Relaxed structures: I4/mmm ZrH2(112) on P6422 TaSi2(10-10)

2 cells of ZrH2(112) on 1 of TaSi2(10-10), with [1-10] along [1-210]; the film is strained by −1.6% and −3.9% in the plane and +3.7% along its normal. The learned potential PET-MAD placed the film on the substrate, for up to three pairs of terminations. DFT then relaxed up to 6 Å on each side of the interface, with the rest of the substrate held and the rest of the film rigid, and the same atoms of each slab alone.

The interface (28 H, 18 Si, 9 Ta and 14 Zr atoms), relaxed in r2SCAN+rVV10:
69
Lattice="4.7672 0 0 0 6.5525 0 0 0 38.4" pbc="T T F"
Si 1.373 2.404 7.55
Si 3.402 6.343 7.554
Si 4.767 4.369 7.977
Ta 1.132 0.007 8.704
Ta 3.637 2.18 8.708
Si 2.384 4.37 9.329
Si 3.498 0.018 10.135
Si 1.273 2.169 10.134
Ta 4.765 4.369 10.753
Si 3.529 2.205 11.409
Si 1.238 6.534 11.406
Si 2.382 4.369 12.023
Ta 3.575 0 12.787
Ta 1.192 2.184 12.787
Si 4.763 4.365 13.529
Si 1.143 0.001 14.202
Si 3.634 2.175 14.215
Ta 2.381 4.354 14.827
Si 1.132 2.183 15.542
Si 3.634 6.541 15.514
Si 4.766 4.352 16.115
Ta 1.199 6.485 16.904
Ta 3.575 2.235 16.952
Si 2.367 4.37 17.829
Si 3.703 6.518 18.121
Si 1.095 2.097 18.249
Ta 4.742 4.355 18.9
Zr 2.262 6.303 20.279
Zr 2.346 2.974 20.389
H 3.514 1.326 20.496
H 1.061 4.618 20.477
H 3.584 4.633 20.458
H 1.091 1.367 20.552
H 3.43 6.293 22.14
Zr 4.686 1.371 22.182
H 1.167 3.034 22.201
H 3.457 3.03 22.211
Zr 4.693 4.661 22.166
H 1.147 6.298 22.179
H 1.071 1.467 23.927
H 3.528 1.466 23.932
Zr 2.305 3.096 23.927
H 1.072 4.739 23.914
H 3.534 4.743 23.915
Zr 2.301 6.368 23.9
Zr 4.685 1.597 25.661
H 1.14 3.234 25.662
H 3.463 3.235 25.662
Zr 4.685 4.873 25.661
H 1.14 6.511 25.662
H 3.463 6.511 25.662
Zr 2.305 0.109 27.342
Zr 2.305 3.385 27.342
H 1.065 1.749 27.388
H 3.546 1.749 27.39
H 1.065 5.025 27.388
H 3.546 5.025 27.39
H 1.146 0.276 29.071
H 3.479 0.275 29.062
H 1.146 3.552 29.071
H 3.479 3.551 29.062
Zr 4.695 1.909 29.17
Zr 4.695 5.186 29.17
Zr 2.318 0.381 30.623
Zr 2.318 3.657 30.623
H 1.128 2.008 30.946
H 1.128 5.284 30.946
H 3.509 2.005 30.955
H 3.509 5.282 30.955

The strained slab of I4/mmm ZrH2(112) alone (28 H and 14 Zr atoms), relaxed in r2SCAN+rVV10:
42
Lattice="4.7672 0 0 0 6.5525 0 0 0 24" pbc="T T F"
H 1.099 1.15 6.721
H 3.484 1.15 6.718
H 1.099 4.426 6.721
H 3.484 4.426 6.718
Zr 2.291 2.776 7.008
Zr 2.291 6.053 7.008
Zr 4.673 1.238 8.473
Zr 4.673 4.514 8.473
H 1.124 2.877 8.576
H 3.455 2.877 8.578
H 1.124 6.153 8.576
H 3.455 6.153 8.578
H 1.037 1.399 10.259
H 3.54 1.399 10.259
Zr 2.288 3.04 10.294
H 1.037 4.676 10.259
H 3.54 4.675 10.259
Zr 2.288 6.316 10.294
Zr 4.671 1.573 12.003
H 1.126 3.211 12.005
H 3.449 3.211 12.004
Zr 4.671 4.849 12.003
H 1.126 6.487 12.005
H 3.449 6.488 12.004
Zr 2.291 0.085 13.685
H 1.051 1.726 13.73
H 3.531 1.725 13.732
Zr 2.291 3.361 13.685
H 1.051 5.002 13.73
H 3.531 5.001 13.732
H 1.132 0.252 15.413
H 3.465 0.251 15.404
H 1.132 3.529 15.413
H 3.465 3.527 15.404
Zr 4.681 1.886 15.512
Zr 4.681 5.162 15.512
Zr 2.304 0.358 16.966
Zr 2.304 3.634 16.966
H 1.113 1.984 17.288
H 3.494 1.982 17.297
H 1.113 5.26 17.288
H 3.494 5.258 17.297

The interface (28 H, 18 Si, 9 Ta and 14 Zr atoms), relaxed in r2SCAN+rVV10:
69
Lattice="4.7672 0 0 0 6.5525 0 0 0 38.4" pbc="T T F"
Ta 2.384 4.369 7.474
Si 3.484 0.061 7.783
Si 1.293 2.124 7.787
Si 0.001 4.371 8.426
Ta 3.566 2.202 9.241
Ta 1.2 6.541 9.235
Si 2.384 4.37 10.062
Si 1.231 2.187 10.609
Si 3.538 6.548 10.605
Ta 0 4.366 11.316
Si 1.251 0.004 11.938
Si 3.516 2.18 11.942
Si 2.384 4.368 12.584
Ta 3.575 0 13.339
Ta 1.192 2.184 13.339
Si 0 4.368 14.103
Si 3.638 2.192 14.76
Si 1.131 6.546 14.76
Ta 2.385 4.369 15.433
Si 1.128 2.193 16.046
Si 3.64 6.545 16.045
Si 0.001 4.369 16.687
Ta 3.564 2.205 17.454
Ta 1.205 6.533 17.453
Si 2.386 4.369 18.403
Si 1.179 2.293 18.574
Si 3.592 6.446 18.574
Zr 0.004 4.372 20.044
Zr 0.004 1.093 20.549
H 1.241 2.714 20.533
H 3.532 6.033 20.528
H 3.591 2.761 20.574
H 1.185 5.985 20.575
Zr 2.389 2.764 22.208
H 1.134 4.385 22.17
H 3.646 4.394 22.17
Zr 2.389 6.001 22.211
H 1.183 1.11 22.303
H 3.597 1.124 22.302
Zr 0.009 4.438 23.934
Zr 0.006 1.159 23.988
H 1.236 2.809 23.974
H 3.544 2.81 23.975
H 1.241 6.088 23.979
H 3.546 6.086 23.972
H 1.172 1.28 25.713
H 3.616 1.28 25.714
Zr 2.394 2.918 25.713
H 1.172 4.556 25.713
H 3.616 4.556 25.714
Zr 2.394 6.195 25.713
Zr 0.014 1.43 27.394
H 1.255 3.07 27.442
H 3.541 3.071 27.44
Zr 0.014 4.707 27.394
H 1.255 6.347 27.442
H 3.541 6.347 27.44
H 1.188 1.596 29.114
H 3.622 1.598 29.123
H 1.188 4.873 29.114
H 3.622 4.874 29.123
Zr 2.404 3.231 29.222
Zr 2.404 6.507 29.222
Zr 0.027 1.703 30.675
Zr 0.027 4.979 30.675
H 1.217 0.051 31.007
H 3.604 0.053 30.998
H 1.217 3.327 31.007
H 3.604 3.329 30.998
